Relaxed surfaces of Y4CSe3 (I4/mmm)

Miller indices refer to the conventional cell with roughly a = 5.6 Å, c = 11.3 Å. A slab's termination, or an adsorbate's site, needn't be the most stable one. Unless it was free, the lattice is the bulk crystal's, which may come from another functional.

A (100) slab (3 C, 9 Se and 12 Y atoms), relaxed in RPBE with the first 8 atoms held:
24
Lattice="5.6791 0 0 0 11.4672 0 0 0 20.9791" pbc="T T F"
C 0 0 10.49
Y 2.84 0 10.49
Y 0 2.41 10.49
Se 2.84 2.867 10.49
Se 0 5.734 10.49
Y 2.84 5.734 10.49
Se 2.84 8.6 10.49
Y 0 9.057 10.49
Se 0 2.885 7.386
Se 0 8.582 7.386
Se 2.84 0 7.486
Y 2.84 3.358 7.746
Y 2.84 8.109 7.746
Y 0 5.734 7.808
Y 0 0 8.046
C 2.84 5.734 7.953
Y 0 0 12.933
C 2.84 5.734 13.026
Y 2.84 3.358 13.233
Y 0 5.734 13.172
Y 2.84 8.109 13.233
Se 2.84 0 13.493
Se 0 2.885 13.593
Se 0 8.582 13.593

A (100) slab with N added as an adsorbate (3 C, 1 N, 9 Se and 12 Y atoms), relaxed in RPBE with the first 16 atoms held:
25
Lattice="5.6791 0 0 0 11.4672 0 0 0 20.9791" pbc="T T F"
Se 0 2.885 6.136
Se 0 8.582 6.136
Se 2.84 0 6.236
Y 2.84 3.358 6.496
Y 2.84 8.109 6.496
Y 0 5.734 6.558
C 2.84 5.734 6.703
Y 0 0 6.796
C 0 0 9.24
Y 2.84 0 9.24
Y 0 2.41 9.24
Se 2.84 2.867 9.24
Se 0 5.734 9.24
Y 2.84 5.734 9.24
Se 2.84 8.6 9.24
Y 0 9.057 9.24
C 2.84 5.733 11.518
Y 0 0 11.683
Y 0 5.733 11.933
Y 2.84 3.455 12.108
Y 2.84 8.011 12.108
Se 2.84 0 12.224
Se 0 2.875 12.299
Se 0 8.592 12.299
N 2.84 5.732 12.893

A (100) slab with N added as an adsorbate (3 C, 1 N, 9 Se and 12 Y atoms), relaxed in RPBE with the first 16 atoms held:
25
Lattice="5.6791 0 0 0 11.4672 0 0 0 20.9791" pbc="T T F"
Se 0 2.885 6.136
Se 0 8.582 6.136
Se 2.84 0 6.236
Y 2.84 3.358 6.496
Y 2.84 8.109 6.496
Y 0 5.734 6.558
C 2.84 5.734 6.703
Y 0 0 6.796
C 0 0 9.24
Y 2.84 0 9.24
Y 0 2.41 9.24
Se 2.84 2.867 9.24
Se 0 5.734 9.24
Y 2.84 5.734 9.24
Se 2.84 8.6 9.24
Y 0 9.057 9.24
C 2.808 5.713 11.556
Y 5.655 0.009 11.674
Y 2.782 3.4 12.05
Y 0.262 5.726 11.952
Y 2.785 8.022 12.091
Se 2.824 0.01 12.226
Se 5.63 2.883 12.312
Se 5.627 8.596 12.3
N 2.387 5.824 12.89

A (100) slab (3 C, 9 Se and 12 Y atoms), relaxed in RPBE with the first 16 atoms held:
24
Lattice="5.6791 0 0 0 11.4672 0 0 0 20.9791" pbc="T T F"
Se 0 2.885 6.136
Se 0 8.582 6.136
Se 2.84 0 6.236
Y 2.84 3.358 6.496
Y 2.84 8.109 6.496
Y 0 5.734 6.558
C 2.84 5.734 6.703
Y 0 0 6.796
C 0 0 9.24
Y 2.84 0 9.24
Y 0 2.41 9.24
Se 2.84 2.867 9.24
Se 0 5.734 9.24
Y 2.84 5.734 9.24
Se 2.84 8.6 9.24
Y 0 9.057 9.24
Y 0.014 0 11.678
C 2.647 5.734 11.778
Y 0.238 5.734 11.935
Y 2.854 3.336 11.972
Y 2.853 8.132 11.973
Se 2.859 -0.001 12.243
Se 0.016 2.889 12.357
Se 0.016 8.578 12.358

A (301) slab (12 C, 36 Se and 48 Y atoms), relaxed in r2SCAN:
96
Lattice="5.6266 0 0 0 34.4225 0 0 0 26.4018" pbc="T T F"
Se 0 5.766 7.532
Se 0 25.777 7.87
Se 2.813 8.503 7.955
Y 2.813 5.701 8.106
Y 2.813 26.288 8.262
Y 0 8.822 8.368
Se 2.813 13.943 8.786
Se 0 31.232 8.794
Y 2.813 11.125 8.897
Y 0 28.425 8.884
C 0 11.105 9.012
C 2.813 28.411 8.984
Y 0 13.434 9.077
Y 2.813 30.748 9.108
Se 0 16.743 9.228
Se 2.813 34.043 9.307
Se 2.813 19.589 9.668
Se 0 2.332 9.786
Y 2.813 16.675 9.796
Y 0 33.921 9.88
Y 0 19.996 10.08
Y 2.813 2.692 10.152
Y 0 5.131 10.342
C 2.813 5.137 10.36
Y 2.813 22.245 10.636
C 0 22.225 10.723
Y 0 24.563 10.671
Se 2.813 25.087 10.796
Y 2.813 7.642 10.898
Se 0 7.913 10.974
Y 0 10.681 11.48
Se 0 27.908 11.502
Y 2.813 27.902 11.498
Se 2.813 10.689 11.551
Se 0 13.487 11.83
Y 2.813 13.845 11.836
Se 2.813 30.708 11.849
Y 0 31.06 11.844
Y 0 16.314 12.113
C 2.813 16.305 12.11
C 0 33.534 12.208
Y 2.813 33.529 12.167
Y 2.813 18.745 12.6
Y 0 1.574 12.682
Se 0 19.085 12.674
Se 2.813 1.877 12.827
Se 0 4.68 13.099
Y 2.813 4.691 13.195
Y 0 21.848 13.207
Se 2.813 21.86 13.303
Se 0 24.663 13.574
Se 2.813 7.454 13.728
Y 2.813 24.965 13.72
Y 0 7.794 13.802
Y 0 27.433 14.234
C 2.813 27.428 14.194
C 0 10.235 14.291
Y 2.813 10.225 14.289
Y 0 12.695 14.566
Se 2.813 13.053 14.571
Y 2.813 29.902 14.558
Se 0 30.253 14.553
Se 0 15.851 14.851
Y 2.813 15.858 14.922
Y 0 33.06 14.904
Se 2.813 33.054 14.9
Se 2.813 18.627 15.428
Y 0 18.898 15.504
Se 0 1.453 15.606
Y 2.813 1.977 15.731
C 2.813 4.315 15.679
Y 0 4.295 15.766
C 0 21.402 16.041
Y 2.813 21.409 16.06
Y 0 23.848 16.25
Y 2.813 6.544 16.321
Y 2.813 27.041 16.522
Y 0 9.864 16.606
Se 2.813 24.207 16.616
Se 0 6.951 16.734
Se 0 26.919 17.094
Se 2.813 9.797 17.173
Y 2.813 13.105 17.325
Y 0 30.214 17.293
C 2.813 15.434 17.39
C 0 32.551 17.418
Y 0 15.415 17.504
Y 2.813 32.537 17.518
Se 0 12.596 17.616
Se 2.813 29.73 17.608
Y 2.813 17.717 18.034
Y 0 0.251 18.139
Y 0 20.838 18.296
Se 0 18.036 18.447
Se 2.813 0.763 18.532
Se 2.813 20.774 18.87

A (301) slab (6 C, 18 Se and 24 Y atoms), relaxed in r2SCAN with the first 20 atoms held:
48
Lattice="5.6266 0 0 -2.8133 17.2113 0 0 0 25.9393" pbc="T T F"
Y 2.813 7.496 10.819
Se 0 7.916 10.888
Y 0 10.708 11.351
Se 2.813 10.708 11.351
Se 0 13.5 11.813
Y 2.813 13.919 11.883
Y 0 16.292 12.276
C 2.813 16.292 12.276
Y 0 1.453 12.669
Se 2.813 1.872 12.738
Se 0 4.664 13.201
Y 2.813 4.664 13.201
Se 2.813 7.456 13.663
Y 0 7.876 13.733
C 0 10.248 14.126
Y 2.813 10.248 14.126
Y 0 12.62 14.519
Se 2.813 13.04 14.589
Se 0 15.832 15.051
Y 2.813 15.832 15.051
Se 0 5.694 7.528
Se 2.813 8.457 7.893
Y 2.813 5.633 8.056
Y 0 8.806 8.278
Y 2.813 11.144 8.727
Se 2.813 13.976 8.791
C 0 11.122 8.883
Y 0 13.466 9.047
Se 0 16.756 9.365
Se 0 2.282 9.788
Y 2.813 16.665 9.91
Y 2.813 2.638 10.091
C 2.813 5.082 10.326
Y 0 5.081 10.366
Se 0 1.436 15.628
Y 2.813 1.937 15.703
C 2.813 4.3 15.684
Y 0 4.269 15.835
Y 2.813 6.559 16.275
Y 0 9.848 16.492
Se 0 6.963 16.676
Se 2.813 9.757 17.036
Y 2.813 12.97 17.332
C 2.813 15.324 17.52
Se 0 12.495 17.606
Y 0 15.308 17.653
Y 0 0.266 18.194
Se 2.813 0.784 18.57

A (101) slab (6 C, 18 Se and 24 Y atoms), relaxed in r2SCAN with the first 20 atoms held:
48
Lattice="5.6266 0 0 0 12.6411 0 0 0 30.4155" pbc="T T F"
Se 0 2.564 12.688
Y 2.813 2.564 12.688
Y 0 8.884 12.688
Se 2.813 8.884 12.688
Se 2.813 5.098 13.948
Se 0 11.419 13.948
Y 0 5.479 14.137
Y 2.813 11.799 14.137
Y 0 1.312 15.208
C 2.813 1.312 15.208
C 0 7.632 15.208
Y 2.813 7.632 15.208
Y 2.813 3.465 16.278
Y 0 9.786 16.278
Se 0 3.846 16.467
Se 2.813 10.166 16.467
Se 0 0.06 17.727
Y 2.813 0.06 17.727
Y 0 6.38 17.727
Se 2.813 6.38 17.727
Se 0 5.245 7.597
Y 2.813 5.06 8.104
Se 0 1.298 8.724
Se 2.813 7.789 8.682
Y 2.813 1.736 9.194
Y 0 7.948 9.177
Y 0 3.826 10.123
C 2.813 3.868 10.137
Y 2.813 10.041 10.288
C 0 9.943 10.461
Y 0 12.208 11.072
Y 2.813 6.13 11.281
Se 2.813 0.018 11.388
Se 0 6.339 11.45
Se 2.813 2.605 18.965
Se 0 8.926 19.028
Y 0 2.814 19.135
Y 2.813 9.377 19.344
C 2.813 11.642 19.955
Y 0 11.544 20.127
C 0 5.076 20.278
Y 2.813 5.118 20.292
Y 2.813 0.996 21.239
Y 0 7.208 21.222
Se 0 1.155 21.733
Se 2.813 7.646 21.692
Y 0 3.884 22.311
Se 2.813 3.699 22.818

A (112) slab (4 C, 12 Se and 16 Y atoms), relaxed in r2SCAN with the first 12 atoms held:
32
Lattice="6.9184 0 0 0 7.9572 0 0 0 28.3196" pbc="T T F"
Se 4.63 0 12.532
Se 1.171 1.989 12.532
C 4.63 3.979 12.532
Se 1.171 5.968 12.532
Y 6.598 3.979 13.915
Y 3.486 1.989 14.16
Y 3.486 5.968 14.16
Y 0.375 0 14.404
C 2.342 0 15.787
Se 5.802 1.989 15.787
Se 2.342 3.979 15.787
Se 5.802 5.968 15.787
Y 0.925 1.972 8.006
Y 5.312 7.777 8.168
Se 3.538 1.91 9.071
Se 3.479 5.936 9.207
Se 0.071 4.18 9.274
C 0.048 0.523 9.466
Y 2.001 7.935 10.633
Y 5.74 2.12 10.957
Y 2.587 3.972 11.055
Y 5.599 5.741 11.129
Y 1.373 1.763 17.19
Y 4.386 7.95 17.265
Y 1.233 6.099 17.362
Y 4.972 3.956 17.686
C 0.007 4.502 18.854
Se 6.901 0.201 19.045
Se 3.493 1.957 19.112
Se 3.435 5.889 19.249
Y 1.661 3.798 20.151
Y 6.048 5.95 20.314

A (314) slab (7 C, 21 Se and 28 Y atoms), relaxed in r2SCAN with the first 24 atoms held:
56
Lattice="6.9184 0 0 -2.3424 17.1943 0 0 0 27.1241" pbc="T T F"
Y 3.486 3.675 11.416
Se 1.171 7.974 11.416
Y -1.144 12.272 11.416
Se 3.459 16.571 11.416
Y 1.967 14.206 11.943
Se 2.342 1.218 12.169
C 4.63 9.815 12.169
Y 0.375 5.424 12.395
Se 5.802 3.059 12.922
Y 3.486 7.358 12.922
Se 1.171 11.656 12.922
Y -1.144 15.955 12.922
Y -0.321 9.291 13.449
C 2.342 4.9 13.675
Se 4.63 13.497 13.675
Y 5.005 0.509 13.902
Y 1.198 2.443 14.428
Se 5.802 6.741 14.428
Y 3.486 11.04 14.428
Se 1.171 15.339 14.428
Y 4.31 4.377 14.955
Se 2.342 8.583 15.181
C -2.288 17.18 15.181
Y 0.375 12.789 15.408
Se 2.34 15.795 7.691
Y 2.937 2.676 8.018
Se 1.157 0.532 8.278
Y 5.589 4.555 8.599
Y 1.054 13.604 8.768
Se 0.095 10.957 9.081
Y 4.736 15.302 9.351
C 4.66 2.719 9.459
Se 1.262 4.289 9.687
Se 3.494 12.793 9.8
Y 1.014 16.911 9.933
Y 5.691 8.839 10.307
Y -0.236 1.876 10.439
Se 4.693 6.216 10.58
C -0.021 14.704 10.556
Y 2.529 10.395 10.912
Y 1.24 6.052 15.86
Y 3.575 14.859 15.868
Se 3.462 1.835 16.047
Se -1.181 10.425 16.01
C 2.373 11.997 16.441
Y -0.275 16.585 16.458
Se -0.099 3.664 16.683
Y 5.991 1.052 17.022
Y 5.126 7.822 17.11
Y 1.282 9.85 17.25
Se 3.475 5.506 17.593
Se -1.187 14.106 17.576
C 0.391 7.636 17.702
Y 4.113 11.809 17.834
Y 1.792 6.992 19.174
Se 3.393 9.317 19.153
